Relaxed point defects in Sr4Hf3TiO12 (P-1)

Each is one defect in a periodic cell, named by the atoms that it adds and removes. Nearby atoms may have rearranged, and its site needn't be the most stable one. Unless it was free, the lattice is the bulk crystal's, which may come from another functional.

One O vacancy (Hf12O47Sr16Ti4, charge +2), loosely relaxed in r2SCAN:
79
Lattice="-11.4273 -0.0041 0.0106 -0.0081 -11.4313 0.0066 5.7049 -5.7126 8.0976" pbc="T T T"
Hf -11.42 -11.431 0.029
Hf -5.724 -11.421 0.019
Hf -11.424 -5.727 0.016
Hf -2.86 -2.849 0.06
O -1.619 -10.196 0.23
O -4.474 -9.802 0.162
O -7.359 -4.491 0.198
O -1.64 -4.495 0.25
O -10.213 -4.073 0.195
O -4.502 -4.067 0.221
O -7.333 -10.133 0.421
O -10.148 -9.792 0.395
O 0.012 -11.782 2.043
O -5.583 -11.749 2.042
O -5.651 -5.999 2.034
O 0.031 -5.989 2.039
Sr -8.657 -11.485 2.093
Sr -2.917 -11.39 2.074
Sr -5.662 -8.575 2.061
Sr -0.18 -8.564 2.087
O -2.864 -8.308 2.076
Sr -2.933 -5.712 2.078
Sr -8.654 -5.558 2.07
Sr -5.798 -2.869 2.079
Sr -0.075 -2.891 2.071
O -8.58 -2.643 2.087
O -2.849 -2.535 2.09
O -7.248 -9.959 3.729
O 1.445 -9.891 3.747
O -1.513 -10.016 3.845
O -1.521 -4.294 3.814
O -4.307 -4.214 3.841
O -4.29 -9.935 3.881
O -7.216 -4.283 3.87
O 1.411 -4.215 3.889
Ti 2.833 -14.274 4.047
Hf -5.722 -11.422 4.041
Hf -0.013 -11.435 4.046
Hf -5.733 -5.726 4.035
Hf -0.015 -5.717 4.049
Ti -2.87 -2.852 3.987
Ti -2.866 -8.584 4.05
O -7.201 -7.246 4.129
O -7.158 -12.909 4.217
O -1.429 -7.228 4.226
O 1.523 -7.179 4.167
O -4.228 -12.86 4.303
O -1.437 -12.939 4.289
O 1.503 -12.838 4.266
Ti 2.845 -8.635 4.278
O -4.236 -7.155 4.251
Sr -5.75 -14.305 5.932
Sr -2.819 -5.813 5.945
O -2.911 -14.658 6.011
O 2.857 -14.533 6.012
Sr 0.114 -14.277 6.01
Sr -2.824 -11.392 6.017
O 2.848 -8.932 6.046
O -2.862 -8.823 6.018
Sr 2.911 -5.672 6.035
Sr 2.931 -11.541 6.079
O -5.771 -11.132 6.069
O -0.052 -11.128 6.064
Sr -5.59 -8.558 6.067
Sr -0.016 -8.563 6.069
O -5.768 -5.43 6.069
O -0.12 -5.414 6.068
O 1.62 -6.949 7.811
Hf -2.865 -14.345 7.904
O 4.497 -13.072 7.861
O 1.622 -12.661 7.879
O 4.483 -7.351 7.867
O -1.242 -7.334 7.931
O -4.072 -6.924 7.859
O -1.244 -13.111 7.994
Hf 2.855 -14.289 8.096
O -4.021 -12.674 8.071
Hf -0.017 -11.431 8.105
Hf -2.872 -8.562 8.101

One Sr vacancy (Hf12O48Sr15Ti4, charge -2), loosely relaxed in r2SCAN:
79
Lattice="-11.4273 -0.0041 0.0106 -0.0081 -11.4313 0.0066 5.7049 -5.7126 8.0976" pbc="T T T"
Hf -8.588 -8.535 0.038
Hf -11.381 -5.72 0.031
Hf -5.745 -5.72 0.039
Hf -8.583 -2.899 0.043
O -7.308 -4.446 0.11
O -10.308 -3.983 0.148
O -7.387 -10.228 0.212
O -1.668 -10.238 0.243
O -10.25 -9.763 0.235
O -4.532 -9.759 0.248
O -1.669 -4.53 0.198
O -4.516 -4.052 0.239
O -5.671 -11.752 2.038
O 0.051 -11.757 2.037
O -5.535 -6.046 2.043
O -0.12 -6.039 2.029
Sr -8.655 -11.385 2.093
Sr -2.951 -11.425 2.089
Sr -5.833 -8.574 2.097
Sr -0.105 -8.585 2.098
O -8.558 -8.419 2.104
O -2.81 -8.275 2.088
Sr -2.902 -5.699 2.08
Sr -5.833 -2.877 2.08
Sr -0.096 -2.876 2.087
O -2.8 -2.566 2.08
O -8.54 -2.531 2.095
O -1.538 -10.049 3.848
O -4.331 -9.897 3.834
O -1.527 -4.326 3.845
O -4.315 -4.188 3.841
O -7.245 -10.035 3.856
O 1.373 -9.905 3.854
O -7.171 -4.231 3.93
O 1.344 -4.122 3.913
Ti -8.586 -8.538 4.016
Hf -5.758 -5.714 4.025
Hf 0.065 -5.718 4.015
Ti -8.575 -2.901 4.029
Hf -5.731 -11.43 4.067
Hf 0.011 -11.439 4.064
Ti -2.865 -8.547 4.07
Ti -2.851 -2.885 4.066
O -1.392 -12.964 4.271
O -7.121 -12.934 4.272
O -4.182 -12.816 4.272
O 1.54 -12.806 4.273
O -7.094 -7.266 4.29
O -1.394 -7.246 4.283
O 1.48 -7.159 4.324
O -4.187 -7.105 4.282
O -2.889 -14.598 6.023
O 2.804 -14.594 6.037
Sr -5.64 -14.279 6.014
Sr 0.102 -14.28 6.014
Sr -2.772 -11.431 6.031
Sr 2.938 -11.433 6.026
O -2.92 -8.859 6.019
O 2.807 -8.867 6.03
Sr -5.629 -8.577 6.029
Sr -2.766 -5.733 6.023
Sr 2.932 -5.732 5.985
O -0.044 -11.154 6.075
O -5.79 -11.114 6.073
Sr 0.06 -8.597 6.052
O -5.763 -5.423 6.066
O -0.057 -5.407 6.057
O -4.132 -12.694 7.733
O -1.201 -13.109 7.882
O 4.497 -13.084 7.864
O 1.648 -12.632 7.853
O -1.223 -7.357 7.886
O 4.516 -7.378 7.878
O -4.038 -6.894 7.883
O 1.66 -6.902 7.863
Hf 2.845 -14.279 8.091
Hf 2.851 -8.585 8.085
Hf -5.709 -5.719 8.096
Hf -0.013 -5.71 8.09

One Hf vacancy (Hf11O48Sr16Ti4, charge -4), loosely relaxed in r2SCAN:
79
Lattice="-11.4273 -0.0041 0.0106 -0.0081 -11.4313 0.0066 5.7049 -5.7126 8.0976" pbc="T T T"
Hf -0.022 -11.431 0.008
Hf -8.574 -8.576 0.013
Hf -2.861 -8.575 0.009
Hf -5.698 -5.72 0.014
Hf -0.006 -5.724 0.005
Hf -8.571 -2.862 0.01
Hf -2.855 -2.859 0.006
O -4.565 -9.719 0.181
O -1.666 -4.531 0.235
O -7.417 -10.267 0.321
O -1.72 -10.251 0.252
O -10.257 -9.74 0.275
O -7.359 -4.515 0.285
O -10.243 -4.052 0.321
O -4.49 -4.068 0.334
O -0.046 -11.72 1.943
O -5.586 -11.739 2.042
O 0.07 -6.116 2.041
Sr -5.866 -8.629 2.08
O -8.465 -8.189 2.069
O -2.875 -8.248 2.086
O -5.608 -6.147 2.06
Sr -8.711 -5.677 2.072
Sr -2.981 -5.69 2.077
Sr -5.832 -2.853 2.094
O -2.772 -2.557 2.067
O -8.483 -2.53 2.051
Sr -2.705 -11.489 2.223
Sr -8.978 -11.402 2.242
Sr -0.202 -8.768 2.177
Sr -0.069 -2.673 2.254
O -7.293 -4.425 3.744
O -7.312 -10.113 3.821
O 1.429 -9.681 3.806
O -1.61 -4.433 3.805
O 1.343 -4.162 3.803
O -4.414 -4.141 3.78
O -1.709 -9.955 3.902
O -4.451 -9.809 3.877
Ti 2.825 -8.557 4.032
Ti -8.555 -14.277 4.059
Hf -5.721 -11.433 4.063
Ti -2.887 -8.59 4.067
Hf -5.716 -5.718 4.059
Hf -0.004 -5.716 4.055
Ti -2.831 -2.875 4.077
O -6.992 -13.057 4.244
O 1.691 -12.91 4.213
O -1.443 -13.182 4.31
O -4.13 -12.753 4.299
O -7.021 -7.293 4.339
O -1.35 -7.271 4.302
O 1.603 -6.997 4.3
O -4.142 -7.011 4.375
Sr 0.188 -14.1 5.939
Sr -2.47 -11.466 5.882
Sr 2.691 -11.374 5.888
Sr 0.066 -8.749 5.856
O 2.861 -14.614 6.027
Sr -5.574 -14.232 6.044
O 2.769 -8.875 6.04
Sr -5.6 -8.587 6.023
Sr -2.72 -5.759 6.043
Sr 2.969 -5.741 6.033
O -2.977 -14.679 6.055
O -5.858 -11.127 6.082
O -2.951 -8.906 6.066
O -5.827 -5.288 6.06
O -0.079 -5.315 6.066
O 0.031 -11.139 6.174
O -1.185 -13.126 7.846
O -4.026 -12.599 7.804
O -1.193 -7.382 7.799
O 4.484 -7.363 7.77
O -4.075 -6.92 7.831
O 4.549 -13.144 7.933
O 1.703 -12.612 7.858
O 1.656 -6.904 7.87
Hf -0.009 -17.139 8.106

One Hf vacancy (Hf11O48Sr16Ti4, charge -3, atomic moments summing to 0.9 μB), loosely relaxed in r2SCAN:
79
Lattice="-11.4273 -0.0041 0.0106 -0.0081 -11.4313 0.0066 5.7049 -5.7126 8.0976" pbc="T T T"
Hf -5.715 -11.426 0.013
Hf -8.574 -8.577 0.014
Hf -2.86 -8.575 0.009
Hf -5.706 -5.737 0.022
Hf -0.005 -5.724 0.006
Hf -8.57 -2.862 0.011
Hf -2.854 -2.859 0.005
O -4.56 -9.723 0.173
O -1.666 -4.527 0.228
O -7.416 -10.263 0.315
O -1.709 -10.251 0.256
O -10.256 -9.744 0.288
O -7.355 -4.521 0.271
O -10.242 -4.051 0.309
O -4.498 -4.077 0.303
O -0.044 -11.729 1.948
O -5.583 -11.731 2.042
O -5.612 -6.129 2.049
O 0.066 -6.102 2.04
Sr -5.854 -8.649 2.078
O -2.88 -8.256 2.086
O -8.461 -8.191 2.072
Sr -8.724 -5.672 2.072
Sr -2.956 -5.691 2.077
Sr -5.834 -2.838 2.088
O -2.787 -2.569 2.068
O -8.49 -2.542 2.053
Sr -2.737 -11.488 2.22
Sr -8.924 -11.406 2.24
Sr -0.202 -8.734 2.181
Sr -0.071 -2.718 2.244
O -7.306 -10.102 3.825
O 1.428 -9.696 3.813
O -7.287 -4.423 3.753
O -1.607 -4.424 3.818
O 1.349 -4.162 3.814
O -4.409 -4.147 3.778
O -1.705 -9.962 3.898
O -4.447 -9.811 3.888
Ti 2.826 -8.559 4.025
Ti -8.556 -14.273 4.058
Ti -2.841 -14.304 4.091
Hf -5.722 -11.434 4.061
Ti -2.886 -8.594 4.069
Hf -5.716 -5.717 4.06
Hf -0.004 -5.716 4.052
O -6.995 -13.057 4.239
O 1.688 -12.903 4.216
O -1.443 -13.166 4.302
O -4.136 -12.763 4.301
O -7.025 -7.286 4.337
O -1.356 -7.269 4.296
O 1.6 -7.006 4.292
O -4.148 -7.013 4.362
Sr 0.186 -14.13 5.936
Sr -2.518 -11.46 5.888
Sr 2.723 -11.375 5.891
Sr 0.067 -8.71 5.864
O 2.864 -14.607 6.027
Sr -5.587 -14.221 6.048
O 2.781 -8.862 6.039
Sr -5.602 -8.594 6.031
Sr -2.716 -5.762 6.044
Sr 2.953 -5.741 6.033
O -2.981 -14.675 6.053
O -5.858 -11.136 6.082
O -2.945 -8.893 6.065
O -5.823 -5.305 6.067
O -0.074 -5.332 6.067
O 0.03 -11.131 6.161
O -1.187 -13.122 7.836
O -4.028 -12.604 7.808
O -1.194 -7.383 7.807
O 4.491 -7.354 7.803
O -4.079 -6.914 7.847
O 4.544 -13.14 7.939
O 1.694 -12.612 7.856
O 1.656 -6.908 7.874
Hf -5.737 -17.13 8.099

One Ti vacancy (Hf12O48Sr16Ti3, charge -4), loosely relaxed in r2SCAN:
79
Lattice="-11.4273 -0.0041 0.0106 -0.0081 -11.4313 0.0066 5.7049 -5.7126 8.0976" pbc="T T T"
Hf -2.864 -8.577 0.01
Hf -5.72 -5.719 0.01
Hf -0.004 -5.717 0.004
Hf -8.575 -2.86 0.01
Hf -5.715 -0.004 0.005
Hf -0.001 -0.002 0
Hf -2.85 -2.862 0.066
O -1.7 -10.267 0.154
O -10.226 -4.061 0.188
O -7.395 -10.256 0.295
O -10.27 -9.779 0.263
O -4.549 -9.752 0.277
O -7.388 -4.526 0.319
O -1.594 -4.476 0.427
O -4.494 -4.087 0.361
O -8.618 -8.214 1.863
O -5.545 -11.85 2.026
O -0.079 -11.786 2.04
Sr -2.981 -11.34 2.048
O -5.644 -6.093 2.019
O 0.148 -6.025 2.034
O -2.76 -8.328 2.085
Sr -2.971 -5.757 2.069
Sr -5.905 -2.894 2.065
Sr -0.124 -2.891 2.06
O -8.535 -2.526 2.095
O -2.759 -2.407 2.136
Sr -8.775 -11.251 2.17
Sr 0.147 -8.521 2.197
Sr -6.182 -8.609 2.275
Sr -8.637 -5.881 2.299
O -1.626 -4.366 3.735
O -4.379 -4.077 3.71
O -7.23 -10.299 3.765
O 1.181 -9.98 3.843
O -7.284 -4.361 3.833
O 1.301 -4.061 3.835
O -1.694 -10.155 3.898
O -4.412 -9.835 3.856
Hf -5.714 -11.473 4.043
Hf -5.665 -5.706 4.048
Ti 2.851 -2.857 4.048
Hf -0.069 -11.447 4.068
Ti -2.868 -8.576 4.06
Hf -0.018 -5.68 4.074
Ti -2.862 -2.86 4.055
O -4.039 -6.995 4.219
O -7.033 -13.087 4.281
O 1.552 -12.786 4.284
O -1.32 -7.315 4.26
O -6.92 -7.167 4.27
O -1.354 -13.075 4.406
O -4.106 -12.785 4.38
O 1.501 -6.848 4.355
Sr 2.908 -11.282 5.824
Sr 0.454 -8.537 5.839
Sr -5.894 -8.629 5.912
Sr 3.042 -5.893 5.949
O -2.974 -14.745 5.98
O 2.803 -14.622 6.022
Sr -2.763 -11.396 6.047
O -2.972 -8.823 6.031
Sr -5.608 -14.256 6.058
Sr 0.172 -14.257 6.05
O -5.879 -11.126 6.083
O -0.088 -11.055 6.096
Sr -2.751 -5.812 6.069
O -5.655 -5.362 6.075
O -0.189 -5.299 6.09
O 2.888 -8.946 6.253
O -4.137 -12.674 7.691
O -1.238 -13.065 7.755
O 1.653 -12.624 7.797
O -1.183 -7.399 7.839
O 1.662 -6.895 7.82
O 4.491 -13.088 7.929
O 4.536 -7.372 7.852
Hf -2.884 -14.288 8.05
O -4.031 -6.882 7.964

One Ti vacancy (Hf12O48Sr16Ti3, charge -3, atomic moments summing to 0.9 μB), loosely relaxed in r2SCAN:
79
Lattice="-11.4273 -0.0041 0.0106 -0.0081 -11.4313 0.0066 5.7049 -5.7126 8.0976" pbc="T T T"
Hf -2.869 -8.578 0.012
Hf -5.72 -5.718 0.01
Hf -0.004 -5.715 0.005
Hf -5.714 -0.004 0.005
Hf -0.002 -0.002 0.001
O -1.696 -10.262 0.144
Hf -2.854 -2.849 0.077
O -10.225 -4.062 0.181
O -7.393 -10.252 0.307
O -10.264 -9.778 0.264
O -4.547 -9.755 0.273
O -7.387 -4.528 0.31
O -1.605 -4.473 0.4
O -4.491 -4.082 0.351
O -8.616 -8.209 1.877
O -5.535 -11.856 2.023
O -0.073 -11.771 2.044
Sr -2.971 -11.324 2.049
O -5.657 -6.092 2.021
O 0.136 -6.014 2.034
O -2.762 -8.335 2.085
Sr -2.966 -5.765 2.068
Sr -5.911 -2.894 2.063
Sr -0.109 -2.889 2.051
O -8.54 -2.54 2.094
O -2.762 -2.414 2.128
Sr -8.758 -11.285 2.168
Sr 0.107 -8.514 2.184
Sr -6.131 -8.632 2.259
Sr -8.658 -5.835 2.278
O -1.628 -4.35 3.737
O -4.375 -4.093 3.734
O -7.224 -10.296 3.759
O 1.195 -9.962 3.838
O -7.286 -4.369 3.837
O 1.3 -4.056 3.841
O -1.671 -10.14 3.905
O -4.394 -9.852 3.858
Hf -5.716 -11.477 4.038
Hf -5.67 -5.699 4.041
Ti 2.851 -2.857 4.048
Hf -0.061 -11.449 4.074
Ti -2.868 -8.576 4.06
Hf -0.016 -5.675 4.079
Ti -2.862 -2.859 4.054
O -4.066 -7.013 4.211
O -7.032 -13.093 4.273
O 1.554 -12.779 4.28
O -1.336 -7.3 4.257
O -6.934 -7.183 4.275
O -1.357 -13.055 4.384
O -4.102 -12.799 4.379
O 1.497 -6.851 4.358
Sr 2.93 -11.32 5.84
Sr -5.857 -8.645 5.925
Sr 0.406 -8.518 5.855
O -2.969 -14.736 5.989
O 2.808 -14.606 6.021
O -2.971 -8.814 6.03
Sr 3.021 -5.856 5.956
Sr -5.624 -14.26 6.064
Sr 0.18 -14.259 6.054
Sr -2.771 -11.384 6.053
O -5.867 -11.143 6.083
O -0.076 -11.059 6.095
Sr -2.762 -5.828 6.062
O -5.662 -5.38 6.071
O -0.199 -5.295 6.093
O 2.887 -8.95 6.242
O -4.128 -12.68 7.722
O -1.241 -13.07 7.766
O 1.654 -12.62 7.807
O -1.187 -7.395 7.844
O 4.531 -7.374 7.849
O 1.659 -6.902 7.809
O 4.489 -13.086 7.936
Hf -2.878 -14.303 8.039
O -4.035 -6.885 7.974
Hf -2.868 -8.575 8.105

One interstitial O atom (Hf12O49Sr16Ti4, charge -2), loosely relaxed in r2SCAN:
81
Lattice="-11.4273 -0.0041 0.0106 -0.0081 -11.4313 0.0066 5.7049 -5.7126 8.0976" pbc="T T T"
Hf -8.563 -8.601 0.031
Hf -2.864 -8.551 0.014
O -9.739 -6.869 0.027
O -10.316 -3.999 0.133
O -1.696 -10.238 0.179
O -4.535 -9.719 0.227
O -7.422 -4.513 0.19
Hf -5.719 -11.429 0.284
O -4.532 -4.025 0.26
O -10.217 -9.789 0.375
O -4.99 -12.329 2.033
O -0.076 -11.777 2.039
Sr -8.796 -11.449 2.001
O -6.591 -10.655 2.039
O -5.805 -5.897 2.047
O -0.183 -5.811 2.027
Sr -2.881 -5.595 2.03
Sr -2.765 -11.509 2.105
Sr -5.704 -8.451 2.128
Sr -0.052 -8.481 2.11
O -8.374 -8.357 2.101
O -2.795 -8.231 2.085
Sr -8.606 -5.767 2.132
Sr -5.93 -3.034 2.057
Sr -0.039 -2.905 2.138
O -8.677 -2.672 2.083
O -2.606 -2.718 2.077
Hf -5.731 -11.432 3.745
O 1.476 -9.989 3.776
O -4.256 -9.943 3.784
O -1.467 -9.945 3.837
O -4.268 -4.227 3.812
O -7.216 -4.234 3.938
O 1.431 -4.246 3.904
Ti -2.865 -8.573 4.027
O 1.421 -7.168 4.019
Ti 2.796 -14.271 4.055
Ti -2.919 -14.24 4.098
O -7.185 -12.881 4.107
Hf -0.018 -11.412 4.078
Ti -8.55 -8.609 4.083
Hf -5.737 -5.697 4.094
Hf -0.031 -5.718 4.104
O -1.469 -4.244 4.12
O 1.446 -12.865 4.238
O -4.306 -7.174 4.201
O -4.172 -12.854 4.284
O -1.453 -12.872 4.328
O -7.169 -9.861 4.321
O -1.486 -7.176 4.276
O -7.217 -7.101 4.318
Sr -5.709 -14.172 5.933
O 2.804 -14.472 6.032
Sr -2.907 -11.477 6.048
Sr 2.909 -11.37 5.96
O -5.617 -11.331 6.008
O -2.917 -8.826 6.016
Sr -5.676 -8.677 5.981
O 2.583 -8.742 6.014
Sr -2.844 -5.655 5.995
Sr 2.808 -5.695 6.031
Sr -0.051 -14.453 6.094
O -3.106 -14.448 6.052
O 0.008 -11.024 6.069
Sr 0.056 -8.422 6.097
O 0.123 -5.611 6.107
O -5.645 -5.311 6.083
O -1.675 -15.912 7.808
O -1.211 -13.06 7.842
O 4.521 -7.368 7.791
O 1.711 -6.873 7.847
O 4.554 -13.134 7.917
O -4.048 -6.865 7.916
O 1.67 -12.563 7.975
Hf -5.74 -11.425 8.045
O 3.985 -10.262 8.033
Hf 5.675 -17.128 8.084
Hf -0.019 -11.405 8.074
Hf -2.915 -8.568 8.081
Hf 2.826 -8.52 8.086
O -1.229 -7.374 8.064

One interstitial O atom (Hf12O49Sr16Ti4, charge -1, atomic moments summing to 0.9 μB), loosely relaxed in r2SCAN:
81
Lattice="-11.4273 -0.0041 0.0106 -0.0081 -11.4313 0.0066 5.7049 -5.7126 8.0976" pbc="T T T"
Hf -8.564 -8.596 0.026
Hf -5.719 -11.418 0.132
O -9.742 -6.878 0.058
O -1.695 -10.233 0.17
O -4.546 -9.715 0.212
O -7.417 -4.514 0.199
O -10.31 -3.998 0.154
O -4.535 -4.024 0.261
O -10.218 -9.785 0.356
O -5.098 -12.183 2.033
O -0.078 -11.758 2.039
Sr -8.808 -11.457 2.003
O -6.507 -10.78 2.046
O -5.795 -5.914 2.046
O -0.207 -5.825 2.027
Sr -2.893 -5.616 2.029
Sr -2.77 -11.456 2.112
Sr -5.667 -8.461 2.132
Sr -0.062 -8.49 2.098
O -8.317 -8.433 2.096
O -2.806 -8.258 2.084
Sr -8.585 -5.781 2.134
Sr -5.92 -3.015 2.062
Sr -0.051 -2.889 2.132
O -2.665 -2.671 2.077
O -8.636 -2.644 2.087
O -4.249 -9.95 3.806
O 1.485 -9.998 3.784
O -4.261 -4.238 3.817
Hf -5.728 -11.418 3.914
O -1.456 -9.93 3.851
O 1.443 -4.255 3.879
O -7.204 -4.23 3.932
Ti -2.86 -8.565 4.044
O 1.418 -7.185 3.988
Ti 2.8 -14.275 4.054
Ti -2.919 -14.244 4.092
Hf -0.021 -11.413 4.077
Ti -8.556 -8.609 4.084
Hf -5.736 -5.703 4.085
Hf -0.028 -5.714 4.076
O -1.462 -4.225 4.1
O -7.187 -12.871 4.157
O 1.431 -12.88 4.224
O -4.306 -7.182 4.2
O -4.21 -12.865 4.257
O -1.473 -12.857 4.317
O -7.152 -9.878 4.318
O -1.494 -7.162 4.28
O -7.225 -7.105 4.305
O 2.789 -14.484 6.024
O -3.102 -14.435 6.046
Sr -5.715 -14.208 5.955
Sr 2.874 -11.374 5.98
O -5.583 -11.313 6.035
O -2.916 -8.827 6.02
O 2.589 -8.73 6.008
Sr -5.675 -8.648 6.005
Sr -2.872 -5.65 5.982
Sr 2.828 -5.701 6.025
Sr -0.039 -14.409 6.061
Sr -2.892 -11.484 6.065
O 0.021 -11.043 6.071
Sr 0.04 -8.461 6.062
O 0.143 -5.598 6.086
O -5.648 -5.337 6.079
O -1.677 -15.921 7.819
O -1.216 -13.059 7.835
O 4.515 -7.367 7.807
O 4.542 -13.12 7.9
O -4.048 -6.866 7.93
O 1.7 -6.87 7.869
O 1.67 -12.565 7.982
O 3.989 -10.25 8.045
O -1.211 -7.378 8.033
Hf 5.673 -17.129 8.085
Hf 2.839 -14.261 8.101
Hf -5.739 -11.422 8.075
Hf -0.022 -11.407 8.08
Hf -2.907 -8.568 8.086
Hf 2.823 -8.525 8.085

One interstitial Sr atom (Hf12O48Sr17Ti4, charge +2), loosely relaxed in r2SCAN:
81
Lattice="-11.4273 -0.0041 0.0106 -0.0081 -11.4313 0.0066 5.7049 -5.7126 8.0976" pbc="T T T"
Hf -2.833 -8.594 0.028
O -10.274 -3.963 0.03
Hf -2.86 -2.842 0.024
Hf -5.675 -0.015 0.011
Hf -0.008 -0.001 0.001
O -10.283 -9.741 0.14
O -4.543 -9.734 0.086
O -1.702 -10.288 0.174
O -4.527 -4.032 0.161
O -3.985 -1.159 0.212
O -9.697 -6.879 0.382
O -7.416 -4.574 0.378
Sr -7.748 -6.71 2.044
O -5.456 -6.061 2.046
Sr -2.868 -5.683 2.047
O -0.256 -5.524 2.047
O 0.075 -11.645 2.054
Sr -8.611 -11.424 2.063
O -5.965 -11.349 2.056
O -8.286 -8.919 2.079
Sr 0.072 -8.477 2.083
O -2.903 -8.38 2.094
Sr -9.365 -4.739 2.061
Sr -5.833 -2.868 2.086
O -2.644 -2.938 2.089
Sr -0.2 -2.708 2.126
O -8.648 -2.531 2.101
Sr -2.828 -11.449 2.156
Sr -5.461 -8.756 2.173
O 1.618 -7.016 3.726
O -7.297 -4.441 3.748
O -4.27 -12.939 3.82
O -1.421 -9.927 3.845
O -4.217 -10.009 3.969
O 1.445 -9.921 3.997
O -4.269 -4.26 3.958
Hf -5.678 -11.48 4.079
Hf -0.026 -11.396 4.081
Ti -2.816 -8.579 4.064
Hf -5.676 -5.727 4.086
Hf -0.025 -5.702 4.103
O 1.273 -4.027 4.106
Ti -2.887 -2.865 4.061
Ti 2.824 -14.173 4.168
O -7.12 -12.97 4.216
O -1.469 -12.879 4.157
Ti 2.895 -8.688 4.157
O -7.032 -7.34 4.217
O -1.409 -7.193 4.162
O 1.514 -12.791 4.325
O -4.202 -7.211 4.295
O -1.515 -4.26 4.301
O -7.182 -10.048 4.364
Sr -2.885 -5.71 5.926
O 2.971 -14.498 6.033
Sr -5.742 -14.296 6.05
O -3.139 -14.183 6.028
Sr 2.848 -11.409 6.016
O -2.735 -8.804 6.035
Sr -0.006 -8.557 6.01
O 2.6 -8.486 6.024
Sr 2.898 -5.748 5.979
Sr 0.006 -14.333 6.085
O -5.412 -11.562 6.098
O -0.125 -11.15 6.099
Sr -5.656 -8.627 6.05
O 0.294 -5.845 6.079
O -5.777 -5.469 6.074
Sr -2.813 -11.478 6.176
O -1.678 -16.001 7.796
O 1.689 -12.62 7.86
O 4.02 -10.255 7.889
O -3.996 -6.847 7.883
Hf -2.88 -14.402 8.038
O -1.209 -13.108 7.981
Hf -2.821 -8.484 8.041
O -1.105 -7.443 8.032
O 4.55 -7.414 7.975
O 4.563 -13.131 8.065
Hf 0.058 -11.416 8.091
Hf 5.676 -11.44 8.076

One interstitial Hf atom (Hf13O48Sr16Ti4, charge +4), loosely relaxed in r2SCAN:
81
Lattice="-11.4273 -0.0041 0.0106 -0.0081 -11.4313 0.0066 5.7049 -5.7126 8.0976" pbc="T T T"
Hf -0.022 -11.419 0.018
O -4.669 -9.725 0.014
Hf 0.009 -5.794 0.056
O -1.566 -4.514 0.136
Hf -2.844 -2.861 0.087
Hf -8.565 -2.828 0.054
O -9.778 -1.163 0.132
O -4.021 -1.185 0.089
O -9.615 -6.979 0.268
O -10.193 -4.13 0.344
O -4.467 -4.054 0.327
O -10.213 -9.56 0.632
O -8.061 -8.341 2.044
O -5.866 -11.497 2.06
Sr -2.997 -11.526 2.145
O -0.341 -11.545 2.051
Sr -8.57 -11.367 2.086
Sr -0.931 -9.029 2.057
Sr -5.615 -8.552 2.129
O -3.096 -8.508 2.063
Hf -9.953 -8.032 2.096
O 0.001 -6.464 2.056
O -5.908 -5.907 2.057
Sr -2.951 -5.771 2.071
Sr -8.413 -5.331 2.084
O -8.319 -2.761 2.105
Sr -5.718 -2.786 2.093
Sr -0.018 -2.735 2.08
O -2.617 -2.646 2.105
O 1.302 -9.604 3.494
O -4.256 -4.234 3.756
O 1.36 -4.193 3.77
O 1.511 -12.768 3.948
O 1.77 -7.04 3.89
Ti -8.583 -14.237 4.05
O -4.234 -12.891 3.999
O -4.388 -9.93 4.029
Hf 0.003 -5.753 4.015
O -1.463 -4.352 3.962
Ti -2.873 -2.896 3.992
Hf -5.718 -11.477 4.103
Hf -0.047 -11.431 4.072
O -1.63 -10.056 4.143
O -4.235 -7.114 4.12
Hf -5.701 -5.677 4.104
O -7.227 -4.304 4.139
O -7.289 -10.09 4.223
Ti -2.999 -8.564 4.197
O -1.459 -7.295 4.205
O -7.156 -12.942 4.295
O -1.399 -12.93 4.332
Ti -8.349 -8.569 4.361
O -7.027 -7.276 4.535
Sr 0.064 -14.4 5.846
O -3.108 -14.487 5.969
O 2.599 -14.377 5.968
Sr -5.765 -14.295 6.03
Sr -2.844 -11.437 6.037
O 0.324 -11.102 6.031
Sr -0.05 -8.599 6.02
Sr -2.84 -5.809 5.984
O 0.203 -5.75 5.999
Sr 2.892 -11.521 6.115
O 2.601 -8.757 6.09
O -3.098 -8.637 6.091
Sr 2.858 -5.698 6.072
O -5.418 -5.374 6.134
O -5.484 -11.436 6.163
Sr -5.623 -8.7 6.176
O -1.135 -13.081 7.629
O 4.518 -7.324 7.819
Hf -2.647 -14.323 7.865
O 4.423 -13.104 7.9
O -1.194 -7.405 7.915
O -1.752 -16.069 7.997
Hf 2.682 -14.28 8.001
O -1.657 -10.213 8.016
O 3.992 -15.9 8.102
O 1.672 -12.552 8.096
Hf 0.012 -11.395 8.075
Hf -0.006 -5.752 8.079
